Relaxed structures: R-3m NaYS2(0001) on R-3m RbLuS2(0001)

2 cells of NaYS2(0001) on 2 of RbLuS2(0001), with [11-20] along [11-20]; the film is strained by −0.3% and −0.3% in the plane and +0.2% along its normal. The learned potential PET-MAD placed the film on the substrate, for up to three pairs of terminations. DFT then relaxed up to 6 Å on each side of the interface, with the rest of the substrate held and the rest of the film rigid, and the same atoms of each slab alone.

The interface (6 Lu, 6 Na, 6 Rb, 24 S and 6 Y atoms), relaxed in r2SCAN+rVV10:
48
Lattice="-1.9743 3.4196 0 -5.9229 -3.4196 0 0 0 56" pbc="T T F"
Rb -3.97 -0.012 7.038
S -5.932 -1.142 9.117
S -1.976 -1.139 9.108
Lu -3.973 -2.29 10.571
Lu -1.967 1.144 10.55
S -3.946 0.004 12.018
S -0.012 -0.004 12.018
Rb -5.923 -1.14 14.337
Rb -1.974 -1.14 14.337
S -3.949 -2.28 16.695
S -1.974 1.14 16.695
Lu -3.949 0 18.137
Lu 0 0 18.137
S -5.923 -1.14 19.579
S -1.974 -1.14 19.579
Rb -3.949 -2.28 21.937
Rb -1.974 1.14 21.937
S -3.919 0.009 24.309
S -1.986 3.405 24.271
Lu -5.92 -1.147 25.701
Lu -3.93 2.281 25.752
S -5.958 1.109 27.123
S -1.914 1.164 27.214
Rb -3.957 -0.021 29.281
Na -1.985 3.397 29.291
S -6.002 -1.207 31.353
S -3.932 2.269 31.448
Y -5.959 1.097 32.882
Y -1.998 1.105 32.95
S -3.999 -0.051 34.415
S -1.982 3.394 34.452
Na -5.95 -1.178 36.205
Na -3.976 2.241 36.205
S -5.95 1.101 37.972
S -2.002 1.101 37.972
Y -3.976 -0.038 39.491
Y -2.002 3.381 39.491
S -5.95 -1.178 41.01
S -3.976 2.241 41.01
Na -5.95 1.101 42.777
Na -2.002 1.101 42.777
S -3.956 -0.026 44.554
S -2.024 3.369 44.557
Y -5.932 -1.168 46.036
Y -3.997 2.228 46.101
S -5.96 1.098 47.56
S -1.987 1.111 47.617
Na -1.974 3.397 48.97

The strained slab of R-3m NaYS2(0001) alone (6 Na, 12 S and 6 Y atoms), relaxed in r2SCAN+rVV10:
24
Lattice="-1.9743 3.4196 0 -5.9229 -3.4196 0 0 0 32" pbc="T T F"
Na -2.022 3.366 6.521
S -5.957 -1.187 7.876
S -3.964 2.246 7.936
Y -5.926 1.109 9.393
Y -2.017 1.088 9.458
S -3.992 -0.051 10.94
S -1.976 3.394 10.939
Na -5.946 -1.181 12.714
Na -3.972 2.239 12.714
S -5.946 1.099 14.48
S -1.998 1.099 14.48
Y -3.972 -0.041 15.999
Y -1.998 3.378 15.999
S -5.946 -1.181 17.518
S -3.972 2.239 17.518
Na -5.946 1.099 19.285
Na -1.998 1.099 19.285
S -3.951 -0.029 21.062
S -2.02 3.367 21.066
Y -5.927 -1.17 22.545
Y -3.993 2.225 22.61
S -5.956 1.096 24.069
S -1.983 1.109 24.125
Na -1.97 3.394 25.479
